Relaxed point defects in LaNi5 (P6/mmm)

Each is one defect in a periodic cell, named by the atoms that it adds and removes. Nearby atoms may have rearranged, and its site needn't be the most stable one. Unless it was free, the lattice is the bulk crystal's, which may come from another functional.

One Ni vacancy (La8Ni39, net moment 14.2 μB), relaxed in r2SCAN:
47
Lattice="-2.4801 4.2956 -7.8752 2.4801 -4.2956 -7.8752 -4.9601 -8.5912 0" pbc="T T T"
Ni -3.724 -6.44 -13.765
Ni -1.235 -2.151 -13.787
Ni -2.479 -7.159 -11.813
Ni -4.964 -5.73 -11.819
La -2.476 -4.293 -11.808
Ni -0.001 -2.864 -11.806
Ni -2.476 -1.43 -11.813
La -0.003 -0.002 -11.813
Ni -3.715 -10.736 -9.855
Ni -2.479 -8.597 -9.861
Ni -3.727 -6.446 -9.84
Ni -1.234 -6.447 -9.843
Ni -4.966 -4.301 -9.84
Ni 0.005 -4.3 -9.839
Ni -3.72 -2.141 -9.843
Ni -1.241 -2.141 -9.839
Ni -2.48 0.005 -9.838
Ni -1.244 2.145 -9.834
La -2.481 -12.739 -7.875
La -4.833 -8.666 -7.875
La -0.129 -8.666 -7.875
Ni -2.48 -7.107 -7.875
Ni 0.038 -5.754 -7.875
Ni -4.997 -5.749 -7.875
La -2.48 -4.295 -7.875
Ni -4.914 -2.89 -7.875
Ni -0.046 -2.891 -7.875
Ni -2.485 -1.386 -7.875
Ni -2.483 1.43 -7.875
Ni -3.715 -10.736 -5.895
Ni -2.479 -8.597 -5.89
Ni -3.727 -6.446 -5.91
Ni -1.234 -6.447 -5.907
Ni -4.966 -4.301 -5.91
Ni 0.005 -4.3 -5.912
Ni -3.72 -2.141 -5.907
Ni -1.241 -2.141 -5.912
Ni -2.48 0.005 -5.912
Ni -1.244 2.145 -5.917
Ni -2.479 -7.159 -3.938
Ni -4.964 -5.73 -3.931
La -2.476 -4.293 -3.942
Ni -0.001 -2.864 -3.944
Ni -2.476 -1.43 -3.938
La -0.003 -0.002 -3.938
Ni -3.724 -6.44 -1.985
Ni -1.235 -2.151 -1.963
